Relaxed structures from a DFT study of Si at the coincidence interface of Rh(111) with two sheets of graphene

They can include metastable forms and reference structures, such as a clean host or a free molecule. Learned potentials proposed many of the starting structures, and made any amorphous part.

A periodic cell (Rh107Si), relaxed in r2SCAN+rVV10:
108
Lattice="11.362 0 0 0 11.362 0 0 0 11.362" pbc="T T T"
Rh 0 -0.001 0
Rh 3.786 0 0
Si 7.575 0 0
Rh 1.894 1.894 0
Rh 5.699 1.875 -0.001
Rh 9.449 1.874 0
Rh 0.004 3.791 0
Rh 3.783 3.792 0
Rh 7.574 3.787 0
Rh 1.893 5.681 0
Rh 5.68 5.681 0
Rh 9.468 5.681 0
Rh 0.003 7.569 0
Rh 3.783 7.57 0
Rh 7.574 7.575 0
Rh 1.892 9.467 0
Rh 5.699 9.488 0
Rh 9.449 9.487 0.001
Rh 1.893 0 1.894
Rh 5.7 -0.001 1.874
Rh 9.45 0 1.875
Rh 3.791 1.893 1.893
Rh 7.574 1.874 1.875
Rh 11.358 1.894 1.894
Rh 1.893 3.787 1.896
Rh 5.681 3.783 1.893
Rh 9.467 3.783 1.893
Rh 0 5.68 1.896
Rh 3.788 5.681 1.896
Rh 7.574 5.681 1.893
Rh 1.893 7.574 1.896
Rh 5.681 7.578 1.893
Rh 9.468 7.578 1.894
Rh 3.79 9.469 1.893
Rh 7.574 9.487 1.875
Rh 11.358 9.468 1.894
Rh 0.003 0 3.791
Rh 3.783 0 3.792
Rh 7.574 0 3.788
Rh 1.894 1.895 3.787
Rh 5.681 1.893 3.784
Rh 9.467 1.893 3.784
Rh 3.789 3.785 3.786
Rh 7.574 3.792 3.792
Rh 11.359 3.784 3.786
Rh 1.893 5.68 3.789
Rh 5.678 5.681 3.787
Rh 9.47 5.68 3.788
Rh 3.789 7.577 3.786
Rh 7.574 7.569 3.791
Rh 11.359 7.576 3.786
Rh 1.893 9.466 3.787
Rh 5.681 9.468 3.783
Rh 9.467 9.469 3.783
Rh 1.893 0 5.681
Rh 5.68 -0.001 5.681
Rh 9.468 0 5.681
Rh -0.001 1.895 5.682
Rh 3.787 1.895 5.681
Rh 7.574 1.894 5.681
Rh 1.893 3.788 5.681
Rh 5.678 3.787 5.681
Rh 9.47 3.787 5.681
Rh 0 5.68 5.681
Rh 3.786 5.681 5.681
Rh 7.574 5.681 5.681
Rh 1.893 7.574 5.681
Rh 5.678 7.574 5.681
Rh 9.47 7.574 5.681
Rh -0.001 9.466 5.681
Rh 3.787 9.466 5.681
Rh 7.574 9.467 5.681
Rh 0.004 0 7.57
Rh 3.783 -0.001 7.571
Rh 7.574 0 7.574
Rh 1.893 1.895 7.575
Rh 5.681 1.893 7.579
Rh 9.467 1.893 7.579
Rh 3.789 3.785 7.576
Rh 7.574 3.792 7.571
Rh 11.359 3.785 7.577
Rh 1.893 5.681 7.573
Rh 5.678 5.681 7.574
Rh 9.47 5.68 7.575
Rh 3.789 7.577 7.576
Rh 7.574 7.57 7.571
Rh 11.359 7.576 7.577
Rh 1.892 9.466 7.575
Rh 5.681 9.468 7.579
Rh 9.467 9.469 7.578
Rh 1.893 0 9.469
Rh 5.698 -0.001 9.487
Rh 9.448 0 9.488
Rh 3.79 1.893 9.469
Rh 7.574 1.875 9.487
Rh 11.358 1.893 9.469
Rh 1.893 3.787 9.466
Rh 5.68 3.784 9.468
Rh 9.467 3.783 9.469
Rh 3.787 5.681 9.466
Rh 7.574 5.681 9.469
Rh 11.361 5.681 9.466
Rh 1.893 7.574 9.466
Rh 5.681 7.579 9.469
Rh 9.467 7.578 9.469
Rh 3.79 9.468 9.469
Rh 7.574 9.487 9.487
Rh 11.357 9.469 9.469

A periodic cell (Rh108Si), relaxed in r2SCAN+rVV10:
109
Lattice="11.362 0 0 0 11.362 0 0 0 11.362" pbc="T T T"
Rh 7.572 7.576 0
Si 1.891 1.894 1.893
Rh 4.069 1.894 1.893
Rh 7.573 1.895 1.893
Rh 11.076 1.896 1.893
Rh 5.713 3.834 1.894
Rh 9.432 3.834 1.893
Rh 1.891 4.072 1.893
Rh 3.83 5.715 1.893
Rh 7.573 5.691 1.893
Rh 11.315 5.716 1.894
Rh 1.892 7.576 1.893
Rh 5.688 7.576 1.893
Rh 9.458 7.576 1.894
Rh 3.831 9.435 1.893
Rh 11.315 9.436 1.894
Rh 7.572 9.461 1.893
Rh 1.892 11.079 1.893
Rh 5.713 11.318 1.893
Rh 9.432 11.318 1.893
Rh 5.713 1.895 3.832
Rh 9.433 1.895 3.832
Rh 3.796 3.799 3.797
Rh 7.573 3.799 3.797
Rh 11.349 3.799 3.799
Rh 1.891 5.715 3.832
Rh 5.688 5.691 3.795
Rh 9.457 5.691 3.796
Rh 3.795 7.576 3.797
Rh 7.573 7.575 3.787
Rh 11.35 7.576 3.797
Rh 1.891 9.436 3.832
Rh 5.688 9.46 3.795
Rh 9.457 9.46 3.796
Rh 3.796 11.353 3.798
Rh 7.573 11.354 3.797
Rh 11.349 11.352 3.797
Rh 1.892 1.895 4.071
Rh 3.83 1.894 5.715
Rh 7.573 1.895 5.69
Rh 11.315 1.895 5.714
Rh 1.892 3.834 5.714
Rh 5.688 3.796 5.689
Rh 9.457 3.797 5.69
Rh 3.793 5.691 5.689
Rh 7.572 5.686 5.684
Rh 11.351 5.692 5.691
Rh 1.892 7.575 5.69
Rh 5.683 7.575 5.684
Rh 9.462 7.576 5.684
Rh 3.793 9.46 5.69
Rh 7.572 9.466 5.684
Rh 11.352 9.461 5.689
Rh 1.892 11.318 5.714
Rh 5.687 11.355 5.69
Rh 9.457 11.355 5.69
Rh 7.572 -0.001 7.574
Rh 1.892 1.895 7.574
Rh 5.687 1.895 7.574
Rh 9.458 1.894 7.574
Rh 3.795 3.798 7.574
Rh 7.573 3.79 7.574
Rh 11.35 3.798 7.574
Rh 1.892 5.69 7.574
Rh 5.682 5.686 7.574
Rh 9.463 5.686 7.575
Rh 3.786 7.575 7.574
Rh 7.573 7.576 7.574
Rh 11.36 7.577 7.574
Rh 1.891 9.461 7.574
Rh 5.683 9.466 7.574
Rh 9.463 9.466 7.574
Rh 3.795 11.354 7.574
Rh 11.35 11.353 7.574
Rh 3.831 1.894 9.435
Rh 11.315 1.895 9.434
Rh 1.892 3.834 9.434
Rh 1.892 11.318 9.434
Rh 7.572 1.895 9.459
Rh 5.688 3.797 9.459
Rh 9.458 3.796 9.459
Rh 3.794 5.691 9.459
Rh 7.573 5.686 9.465
Rh 11.352 5.692 9.459
Rh 1.892 7.576 9.459
Rh 5.683 7.575 9.464
Rh 9.462 7.577 9.465
Rh 3.794 9.46 9.458
Rh 7.573 9.466 9.465
Rh 11.352 9.461 9.459
Rh 5.688 11.355 9.459
Rh 9.457 11.355 9.459
Rh 1.892 1.895 11.078
Rh 5.712 1.895 11.316
Rh 9.432 1.895 11.317
Rh 1.892 5.716 11.317
Rh 1.892 9.436 11.317
Rh 3.796 3.799 11.351
Rh 7.572 3.798 11.352
Rh 11.35 3.799 11.351
Rh 5.688 5.691 11.353
Rh 9.457 5.692 11.353
Rh 3.795 7.576 11.352
Rh 11.35 7.576 11.352
Rh 5.688 9.46 11.353
Rh 9.458 9.461 11.354
Rh 3.797 11.353 11.35
Rh 7.572 11.353 11.352
Rh 11.349 11.353 11.352

A periodic cell (C64Rh90Si), relaxed in r2SCAN+rVV10 with the first 45 atoms held:
155
Lattice="9.3746 2.3196 0 -6.6962 6.9589 0 0 0 22.1977" pbc="T T T"
C -3.356 3.497 15.655
C 5.347 3.485 15.655
C 4 3.873 15.656
C 6.356 4.457 15.656
C 3.663 5.233 15.655
C 4.673 6.205 15.656
C 5.68 2.144 15.91
C 3.005 2.914 15.913
C 7.684 4.075 15.913
C -2.361 4.456 15.91
C 2.336 5.615 15.91
C 4.34 7.546 15.913
C 4.676 1.186 16.094
C 3.344 1.572 16.113
C 7.012 1.767 16.105
C -0.698 2.72 16.113
C 8.012 2.727 16.094
C 1.674 3.304 16.094
C -1.03 4.066 16.094
C 1.343 4.65 16.105
C -2.7 5.798 16.105
C -4.032 6.185 16.094
C 2.008 6.963 16.094
C 3.008 7.923 16.113
C 2.346 0.584 16.37
C 0.992 0.979 16.419
C 0.657 2.349 16.37
C 9.347 2.323 16.37
C -0.012 5.023 16.354
C -0.347 6.391 16.391
C -1.7 6.785 16.354
C 0.67 7.366 16.354
Rh 0.968 2.531 18.628
Rh 9.034 2.502 18.628
Rh -0.329 4.842 18.623
Rh -4.348 7.182 18.628
Rh -1.699 7.15 18.623
Rh 0.985 7.182 18.623
Rh -1.703 2.513 18.7
Rh 3.668 2.546 18.7
Rh 6.334 2.536 18.697
Rh -3.027 4.827 18.697
Rh 5.01 4.845 18.724
Rh 2.348 4.853 18.697
Rh 3.69 7.157 18.7
Rh 0.995 0.979 0.811
Rh 3.677 0.977 0.803
Rh -3.026 3.299 0.805
Rh -0.348 3.304 0.807
Rh 2.334 3.301 0.806
Rh 5.012 3.3 0.805
Rh 7.689 3.299 0.806
Rh -4.365 5.615 0.811
Rh -1.687 5.618 0.802
Rh 0.992 5.618 0.802
Rh 3.671 5.617 0.804
Rh -0.347 7.938 0.799
Rh 2.328 7.935 0.807
Rh -1.686 2.525 3.001
Rh 0.993 2.526 3.003
Rh 3.669 2.527 3.002
Rh 6.351 2.524 2.997
Rh 9.029 2.528 3.005
Rh -3.023 4.848 2.998
Rh -0.348 4.845 3.004
Rh 2.328 4.843 2.997
Rh 5.011 4.845 2.996
Rh -4.363 7.167 3.005
Rh -1.684 7.169 2.996
Rh 0.992 7.166 2.997
Rh 3.671 7.167 3.004
Rh -0.347 1.737 5.178
Rh 2.329 1.759 5.2
Rh 5.008 1.753 5.199
Rh -1.686 4.072 5.199
Rh 0.994 4.075 5.198
Rh 3.672 4.079 5.2
Rh 6.351 4.073 5.2
Rh -5.703 6.393 5.204
Rh -3.039 6.401 5.173
Rh -0.347 6.395 5.198
Rh 2.347 6.401 5.174
Rh 5.016 6.394 5.2
Rh 0.99 8.707 5.198
Rh 0.995 0.981 7.367
Rh 3.673 0.972 7.364
Rh -3.032 3.3 7.371
Rh -0.346 3.308 7.366
Rh 2.338 3.294 7.367
Rh 5.011 3.303 7.374
Rh 7.696 3.308 7.366
Rh -4.365 5.618 7.371
Rh -1.68 5.616 7.365
Rh 0.989 5.614 7.367
Rh 3.665 5.622 7.37
Rh -0.343 7.948 7.367
Rh 2.33 7.941 7.369
Si -0.348 4.854 9.344
Rh 0.971 2.542 9.524
Rh 3.672 2.519 9.525
Rh 6.367 2.526 9.522
Rh 9.028 2.53 9.516
Rh -1.68 2.571 9.531
Rh 2.29 4.821 9.528
Rh -3.001 4.862 9.528
Rh 5.009 4.851 9.542
Rh 0.986 7.137 9.521
Rh -4.352 7.174 9.518
Rh -1.651 7.151 9.519
Rh 3.663 7.158 9.522
C 5.364 3.449 12.54
C 5.028 4.806 12.467
C 3.685 5.195 12.535
C 6.036 5.776 12.539
C 4.359 2.483 12.613
C 3.018 2.873 12.622
C -1.999 3.069 12.625
C 6.702 3.063 12.62
C 7.708 4.033 12.636
C 2.681 4.229 12.613
C -3.673 4.808 12.61
C 3.351 6.548 12.608
C 4.358 7.515 12.615
C -0.33 1.327 12.709
C 2.015 1.907 12.699
C 0.676 2.295 12.721
C -2.671 5.771 12.745
C -5.351 6.546 12.693
C 2.015 6.933 12.742
C -3.006 7.125 12.749
C -4.346 7.512 12.705
C -2.003 8.092 12.743
C 0.339 8.672 12.749
C 2.684 9.252 12.713
C 0.341 3.648 12.771
C -0.998 4.033 12.765
C 1.346 4.615 12.752
C -1.333 5.385 12.821
C 1.011 5.967 12.813
C -0.664 7.706 12.81
C 1.679 8.286 12.756
C -0.329 6.353 12.87
Rh 2.324 1.747 20.844
Rh 5.012 1.739 20.833
Rh -0.339 1.75 20.841
Rh -1.675 4.081 20.834
Rh 0.987 4.06 20.825
Rh 3.662 4.064 20.842
Rh 6.362 4.067 20.842
Rh -5.706 6.401 20.846
Rh -3.033 6.402 20.822
Rh -0.347 6.392 20.825
Rh 2.319 6.397 20.831
Rh 5.009 6.405 20.843
Rh 1.006 8.712 20.825

A periodic cell (C64Rh90Si), relaxed in r2SCAN+rVV10 with the first 45 atoms held:
155
Lattice="9.3746 2.3196 0 -6.6962 6.9589 0 0 0 22.1977" pbc="T T T"
C -3.356 3.497 15.655
C 5.347 3.485 15.655
C 4 3.873 15.656
C 6.356 4.457 15.656
C 3.663 5.233 15.655
C 4.673 6.205 15.656
C 5.68 2.144 15.91
C 3.005 2.914 15.913
C 7.684 4.075 15.913
C -2.361 4.456 15.91
C 2.336 5.615 15.91
C 4.34 7.546 15.913
C 4.676 1.186 16.094
C 3.344 1.572 16.113
C 7.012 1.767 16.105
C -0.698 2.72 16.113
C 8.012 2.727 16.094
C 1.674 3.304 16.094
C -1.03 4.066 16.094
C 1.343 4.65 16.105
C -2.7 5.798 16.105
C -4.032 6.185 16.094
C 2.008 6.963 16.094
C 3.008 7.923 16.113
C 2.346 0.584 16.37
C 0.992 0.979 16.419
C 0.657 2.349 16.37
C 9.347 2.323 16.37
C -0.012 5.023 16.354
C -0.347 6.391 16.391
C -1.7 6.785 16.354
C 0.67 7.366 16.354
Rh 0.968 2.531 18.628
Rh 9.034 2.502 18.628
Rh -0.329 4.842 18.623
Rh -4.348 7.182 18.628
Rh -1.699 7.15 18.623
Rh 0.985 7.182 18.623
Rh -1.703 2.513 18.7
Rh 3.668 2.546 18.7
Rh 6.334 2.536 18.697
Rh -3.027 4.827 18.697
Rh 5.01 4.845 18.724
Rh 2.348 4.853 18.697
Rh 3.69 7.157 18.7
Rh 0.994 0.979 0.81
Rh 3.678 0.979 0.803
Rh -3.028 3.298 0.807
Rh -0.349 3.304 0.807
Rh 2.333 3.3 0.809
Rh 5.012 3.301 0.803
Rh 7.688 3.298 0.806
Rh -4.362 5.616 0.81
Rh -1.686 5.619 0.797
Rh 0.991 5.618 0.798
Rh 3.671 5.619 0.807
Rh -0.346 7.938 0.799
Rh 2.329 7.933 0.803
Rh -1.683 2.522 3
Rh 0.992 2.524 3.01
Rh 3.668 2.524 3
Rh 6.353 2.523 2.997
Rh 9.028 2.527 3.001
Rh -3.022 4.85 2.999
Rh -0.346 4.846 2.995
Rh 2.326 4.846 2.996
Rh 5.009 4.845 2.997
Rh -4.364 7.169 3.002
Rh -1.685 7.169 2.996
Rh 0.993 7.166 2.996
Rh 3.671 7.17 3.003
Rh -0.349 1.753 5.199
Rh 2.335 1.756 5.199
Rh 5.01 1.759 5.199
Rh -1.702 4.082 5.173
Rh 0.992 4.077 5.197
Rh 3.686 4.084 5.174
Rh 6.353 4.076 5.199
Rh -5.702 6.376 5.177
Rh -3.027 6.397 5.197
Rh -0.349 6.391 5.198
Rh 2.331 6.388 5.197
Rh 5.01 6.393 5.202
Rh 0.995 8.711 5.197
Rh 0.993 0.988 7.362
Rh 3.676 0.975 7.365
Rh -3.026 3.299 7.374
Rh -0.34 3.297 7.361
Rh 2.328 3.294 7.366
Rh 5.004 3.307 7.367
Rh 7.683 3.301 7.365
Rh -4.364 5.622 7.371
Rh -1.687 5.611 7.364
Rh 0.997 5.625 7.366
Rh 3.67 5.62 7.375
Rh -0.346 7.942 7.369
Rh 2.339 7.945 7.361
Si 0.988 2.53 9.342
Rh -1.653 2.533 9.529
Rh 3.65 2.507 9.526
Rh 6.356 2.53 9.521
Rh 9.032 2.557 9.521
Rh -0.324 4.831 9.517
Rh 2.312 4.809 9.529
Rh 5.006 4.839 9.536
Rh -3.017 4.86 9.519
Rh -4.384 7.2 9.527
Rh -1.681 7.164 9.515
Rh 1.001 7.162 9.514
Rh 3.663 7.176 9.522
C 5.337 3.471 12.541
C 5.002 4.829 12.47
C 3.658 5.217 12.537
C 6.01 5.798 12.538
C 4.331 2.506 12.623
C -2.026 3.091 12.627
C 6.676 3.086 12.618
C 7.682 4.055 12.642
C 2.655 4.25 12.629
C -3.7 4.831 12.61
C 3.325 6.571 12.608
C 4.332 7.537 12.621
C 2.324 0.576 12.736
C 4.667 1.156 12.748
C -0.355 1.351 12.738
C 7.009 1.736 12.745
C 1.988 1.93 12.747
C 9.354 2.316 12.733
C 2.991 2.895 12.651
C -2.697 5.794 12.742
C -5.378 6.568 12.714
C 1.988 6.956 12.738
C 0.65 2.317 12.773
C 0.315 3.669 12.792
C -1.024 4.056 12.761
C 1.32 4.637 12.761
C -1.359 5.408 12.809
C 0.985 5.99 12.807
C -3.033 7.147 12.76
C -0.691 7.729 12.804
C 1.652 8.308 12.755
C -0.355 6.376 12.86
Rh 2.325 1.746 20.844
Rh 5.012 1.739 20.832
Rh -0.338 1.75 20.844
Rh -1.675 4.08 20.831
Rh 0.988 4.059 20.825
Rh 3.662 4.064 20.84
Rh 6.362 4.069 20.843
Rh -5.706 6.401 20.841
Rh -3.034 6.402 20.825
Rh -0.348 6.393 20.823
Rh 2.32 6.396 20.834
Rh 5.008 6.404 20.846
Rh 1.006 8.712 20.823

A periodic cell (C64Rh90Si), relaxed in r2SCAN+rVV10 with the first 45 atoms held:
155
Lattice="9.3746 2.3196 0 -6.6962 6.9589 0 0 0 22.1977" pbc="T T T"
C -3.356 3.497 15.655
C 5.347 3.485 15.655
C 4 3.873 15.656
C 6.356 4.457 15.656
C 3.663 5.233 15.655
C 4.673 6.205 15.656
C 5.68 2.144 15.91
C 3.005 2.914 15.913
C 7.684 4.075 15.913
C -2.361 4.456 15.91
C 2.336 5.615 15.91
C 4.34 7.546 15.913
C 4.676 1.186 16.094
C 3.344 1.572 16.113
C 7.012 1.767 16.105
C -0.698 2.72 16.113
C 8.012 2.727 16.094
C 1.674 3.304 16.094
C -1.03 4.066 16.094
C 1.343 4.65 16.105
C -2.7 5.798 16.105
C -4.032 6.185 16.094
C 2.008 6.963 16.094
C 3.008 7.923 16.113
C 2.346 0.584 16.37
C 0.992 0.979 16.419
C 0.657 2.349 16.37
C 9.347 2.323 16.37
C -0.012 5.023 16.354
C -0.347 6.391 16.391
C -1.7 6.785 16.354
C 0.67 7.366 16.354
Rh 0.968 2.531 18.628
Rh 9.034 2.502 18.628
Rh -0.329 4.842 18.623
Rh -4.348 7.182 18.628
Rh -1.699 7.15 18.623
Rh 0.985 7.182 18.623
Rh -1.703 2.513 18.7
Rh 3.668 2.546 18.7
Rh 6.334 2.536 18.697
Rh -3.027 4.827 18.697
Rh 5.01 4.845 18.724
Rh 2.348 4.853 18.697
Rh 3.69 7.157 18.7
Rh 0.992 0.98 0.806
Rh 3.678 0.979 0.807
Rh -3.029 3.301 0.803
Rh -0.35 3.305 0.803
Rh 2.332 3.3 0.809
Rh 5.012 3.302 0.804
Rh 7.686 3.3 0.807
Rh -4.366 5.62 0.809
Rh -1.689 5.618 0.801
Rh 0.991 5.618 0.801
Rh 3.67 5.617 0.806
Rh -0.347 7.938 0.798
Rh 2.326 7.934 0.803
Rh -1.687 2.524 3.001
Rh 0.987 2.526 3.001
Rh 3.667 2.529 3.001
Rh 6.351 2.526 2.997
Rh 9.027 2.528 3.002
Rh -3.028 4.85 2.998
Rh -0.35 4.844 2.995
Rh 2.326 4.846 3.004
Rh 5.008 4.845 2.994
Rh -4.369 7.17 3.003
Rh -1.686 7.169 2.997
Rh 0.994 7.168 2.995
Rh 3.668 7.17 3
Rh 2.33 1.74 5.175
Rh -0.349 1.754 5.198
Rh 5.004 1.76 5.198
Rh -1.685 4.077 5.197
Rh 0.988 4.075 5.195
Rh 3.671 4.077 5.198
Rh 6.344 4.078 5.2
Rh -5.707 6.388 5.199
Rh -3.028 6.395 5.199
Rh -0.366 6.404 5.171
Rh 2.329 6.395 5.196
Rh 5.022 6.402 5.174
Rh 0.986 8.711 5.198
Rh 0.995 0.988 7.358
Rh 3.669 0.984 7.369
Rh -3.038 3.305 7.368
Rh -0.357 3.301 7.361
Rh 2.329 3.308 7.363
Rh 5.011 3.298 7.372
Rh 7.685 3.304 7.369
Rh -4.371 5.624 7.37
Rh -1.692 5.62 7.368
Rh 0.994 5.619 7.359
Rh 3.663 5.617 7.37
Rh -0.348 7.935 7.366
Rh 2.331 7.947 7.364
Si 2.316 4.848 9.332
Rh -1.69 2.538 9.523
Rh 6.354 2.522 9.523
Rh 9.034 2.526 9.516
Rh 0.982 2.562 9.518
Rh 3.645 2.551 9.531
Rh 4.975 4.83 9.544
Rh -3.034 4.851 9.519
Rh -0.329 4.854 9.518
Rh 1.024 7.139 9.52
Rh 3.661 7.146 9.529
Rh -4.375 7.183 9.517
Rh -1.675 7.175 9.513
C 5.045 4.767 12.492
C 6.054 5.736 12.539
C 4.377 2.445 12.633
C -1.981 3.029 12.613
C 6.721 3.024 12.624
C 5.382 3.41 12.557
C 7.726 3.993 12.634
C -3.655 4.769 12.602
C 3.704 5.154 12.579
C 3.37 6.508 12.63
C 4.377 7.475 12.617
C -0.311 1.288 12.712
C 2.034 1.868 12.72
C 0.695 2.255 12.735
C 3.037 2.835 12.659
C -0.979 3.994 12.745
C 2.702 4.189 12.672
C -2.652 5.732 12.726
C -5.332 6.506 12.694
C -2.988 7.085 12.742
C -4.327 7.473 12.708
C -1.984 8.052 12.741
C 2.702 9.213 12.718
C 0.361 3.608 12.776
C 1.367 4.575 12.784
C -1.314 5.346 12.799
C 1.031 5.927 12.824
C 2.034 6.893 12.755
C -0.646 7.666 12.805
C 1.697 8.246 12.758
C 0.358 8.633 12.75
C -0.31 6.313 12.86
Rh -0.339 1.75 20.842
Rh 2.324 1.747 20.841
Rh 5.01 1.739 20.834
Rh -1.676 4.081 20.834
Rh 0.987 4.061 20.825
Rh 3.66 4.065 20.843
Rh 6.361 4.068 20.842
Rh -5.706 6.401 20.843
Rh -3.034 6.403 20.826
Rh -0.347 6.393 20.822
Rh 2.318 6.397 20.834
Rh 5.007 6.404 20.84
Rh 1.005 8.713 20.824

A periodic cell (C64Rh90Si), relaxed in r2SCAN+rVV10 with the first 45 atoms held:
155
Lattice="9.3746 2.3196 0 -6.6962 6.9589 0 0 0 22.1977" pbc="T T T"
C -3.356 3.497 15.655
C 5.347 3.485 15.655
C 4 3.873 15.656
C 6.356 4.457 15.656
C 3.663 5.233 15.655
C 4.673 6.205 15.656
C 5.68 2.144 15.91
C 3.005 2.914 15.913
C 7.684 4.075 15.913
C -2.361 4.456 15.91
C 2.336 5.615 15.91
C 4.34 7.546 15.913
C 4.676 1.186 16.094
C 3.344 1.572 16.113
C 7.012 1.767 16.105
C -0.698 2.72 16.113
C 8.012 2.727 16.094
C 1.674 3.304 16.094
C -1.03 4.066 16.094
C 1.343 4.65 16.105
C -2.7 5.798 16.105
C -4.032 6.185 16.094
C 2.008 6.963 16.094
C 3.008 7.923 16.113
C 2.346 0.584 16.37
C 0.992 0.979 16.419
C 0.657 2.349 16.37
C 9.347 2.323 16.37
C -0.012 5.023 16.354
C -0.347 6.391 16.391
C -1.7 6.785 16.354
C 0.67 7.366 16.354
Rh 0.968 2.531 18.628
Rh 9.034 2.502 18.628
Rh -0.329 4.842 18.623
Rh -4.348 7.182 18.628
Rh -1.699 7.15 18.623
Rh 0.985 7.182 18.623
Rh -1.703 2.513 18.7
Rh 3.668 2.546 18.7
Rh 6.334 2.536 18.697
Rh -3.027 4.827 18.697
Rh 5.01 4.845 18.724
Rh 2.348 4.853 18.697
Rh 3.69 7.157 18.7
Rh 0.991 0.977 0.806
Rh 3.676 0.977 0.806
Rh -3.031 3.301 0.807
Rh -0.353 3.302 0.806
Rh 2.33 3.298 0.808
Rh 5.009 3.299 0.806
Rh 7.684 3.298 0.805
Rh -4.366 5.616 0.805
Rh -1.687 5.617 0.801
Rh 0.99 5.616 0.797
Rh 3.668 5.614 0.803
Rh -0.348 7.938 0.798
Rh 2.326 7.931 0.804
Rh -1.69 2.52 3.002
Rh 0.988 2.52 3.001
Rh 3.664 2.524 3.008
Rh 6.349 2.519 2.994
Rh 9.027 2.523 3.001
Rh -3.029 4.849 2.998
Rh -0.349 4.842 2.997
Rh 2.326 4.844 2.995
Rh 5.004 4.844 2.994
Rh -4.371 7.167 3
Rh -1.688 7.167 2.996
Rh 0.992 7.163 2.995
Rh 3.668 7.166 3
Rh -0.348 1.753 5.197
Rh 2.327 1.751 5.197
Rh 5.008 1.752 5.197
Rh -1.693 4.071 5.2
Rh 0.971 4.081 5.172
Rh 3.666 4.073 5.197
Rh 6.357 4.079 5.173
Rh -5.705 6.388 5.198
Rh -3.028 6.372 5.171
Rh -0.355 6.394 5.197
Rh 2.325 6.387 5.198
Rh 5.004 6.383 5.197
Rh 0.986 8.712 5.196
Rh 0.98 0.976 7.359
Rh 3.664 0.982 7.358
Rh -3.035 3.298 7.374
Rh -0.354 3.296 7.365
Rh 2.333 3.293 7.363
Rh 4.999 3.294 7.367
Rh 7.676 3.302 7.361
Rh -4.367 5.621 7.362
Rh -1.692 5.618 7.369
Rh 0.991 5.607 7.365
Rh 3.669 5.621 7.37
Rh -0.347 7.932 7.365
Rh 2.327 7.936 7.365
Si 3.665 2.519 9.332
Rh -1.694 2.514 9.521
Rh 0.997 2.527 9.52
Rh 6.331 2.503 9.521
Rh 9.024 2.523 9.516
Rh -0.351 4.845 9.511
Rh 2.351 4.809 9.53
Rh 4.995 4.815 9.545
Rh -3.04 4.864 9.517
Rh 0.987 7.149 9.514
Rh -4.369 7.208 9.52
Rh -1.708 7.195 9.521
Rh 3.667 7.165 9.523
C 4.939 4.879 12.486
C 5.948 5.849 12.54
C -2.088 3.142 12.611
C 6.613 3.137 12.616
C 5.273 3.522 12.567
C 7.62 4.107 12.615
C 2.594 4.301 12.641
C -3.762 4.881 12.62
C 3.597 5.268 12.551
C 3.263 6.622 12.611
C 4.27 7.588 12.627
C 2.262 0.627 12.742
C -0.417 1.401 12.696
C 6.946 1.787 12.74
C 1.928 1.982 12.739
C 0.588 2.368 12.726
C 9.291 2.367 12.708
C 4.269 2.559 12.673
C 2.931 2.947 12.684
C -1.087 4.107 12.741
C -5.439 6.619 12.708
C 1.926 7.007 12.733
C 1.59 8.359 12.741
C 4.604 1.209 12.778
C 0.253 3.722 12.761
C 1.257 4.689 12.753
C -1.422 5.459 12.808
C -2.76 5.845 12.754
C 0.922 6.041 12.8
C -3.095 7.199 12.781
C -0.753 7.78 12.813
C -0.418 6.427 12.858
Rh -0.34 1.75 20.843
Rh 2.324 1.746 20.843
Rh 5.01 1.738 20.834
Rh -1.677 4.079 20.836
Rh 0.986 4.059 20.821
Rh 3.66 4.062 20.843
Rh 6.36 4.066 20.84
Rh -5.708 6.4 20.843
Rh -3.035 6.402 20.822
Rh -0.349 6.391 20.825
Rh 2.317 6.396 20.832
Rh 5.007 6.403 20.843
Rh 1.005 8.712 20.823
